Relaxed crystal structures

Ca3Ta4N8 (R-3m), relaxed in r2SCAN:
{"group": "R-3m", "cell": {"a": 6.246, "c": 16.836}, "sites": [["Ta", "3a", 0, 0, 0], ["Ta", "9e", 0.5, 0, 0], ["Ca", "9d", 0.5, 0, 0.5], ["N", "6c", 0, 0, 0.2617], ["N", "18h", 0.5018, 0.4982, 0.2666]]}

Ca6Ta7N14 (R-3), relaxed in r2SCAN:
{"group": "R-3", "cell": {"a": 8.301, "c": 16.769}, "sites": [["Ta", "3a", 0, 0, 0], ["Ta", "18f", 0.1493, 0.4323, 0.0019], ["Ca", "18f", 0.1396, 0.4179, 0.4995], ["N", "6c", 0, 0, 0.2613], ["N", "18f", 0.1402, 0.4258, 0.2667], ["N", "18f", 0.8572, 0.5709, 0.2622]]}

Ca6Ta7N14 (R-3), relaxed in PBEsol:
{"group": "R-3", "cell": {"a": 8.25, "c": 16.671}, "sites": [["Ta", "3a", 0, 0, 0], ["Ta", "18f", 0.1486, 0.432, 0.0017], ["Ca", "18f", 0.1396, 0.4182, 0.4996], ["N", "6c", 0, 0, 0.2608], ["N", "18f", 0.1406, 0.4262, 0.266], ["N", "18f", 0.8573, 0.571, 0.2617]]}

Ca6Ta7N14 (P63/m), relaxed in r2SCAN:
{"group": "P6_3/m", "cell": {"a": 8.154, "c": 11.542}, "sites": [["Ca", "12i", 0.1393, 0.4147, 0], ["Ta", "2d", "2/3", "1/3", 0.25], ["Ta", "6h", 0.8134, 0.7669, 0.25], ["Ta", "6h", 0.5231, 0.9047, 0.25], ["N", "4f", "1/3", "2/3", 0.14], ["N", "12i", 0.4765, 0.0959, 0.141], ["N", "12i", 0.1937, 0.2418, 0.1436]]}

Ca6Ta7N14 (P-1), relaxed in r2SCAN:
{"group": "P-1", "cell": {"a": 8.305, "b": 8.308, "c": 5.871, "alpha": 101.49, "beta": 95.85, "gamma": 119.98}, "sites": [["Ta", "1a", 0, 0, 0], ["Ta", "2i", 0.1377, 0.4342, -0.0012], ["Ta", "2i", 0.2866, 0.8548, -0.0065], ["Ta", "2i", 0.4192, 0.2865, -0.0017], ["Ca", "2i", 0.1397, 0.9167, 0.4946], ["Ca", "2i", 0.2759, 0.3614, 0.5001], ["Ca", "2i", 0.4187, 0.7766, 0.4969], ["N", "2i", 0.8501, 0.8141, 0.217], ["N", "2i", 0.9884, 0.2334, 0.1959], ["N", "2i", 0.1374, 0.6706, 0.2053], ["N", "2i", 0.2786, 0.0998, 0.2128], ["N", "2i", 0.4237, 0.5258, 0.2152], ["N", "2i", 0.5637, 0.9577, 0.2134], ["N", "2i", 0.7027, 0.3794, 0.1964]]}
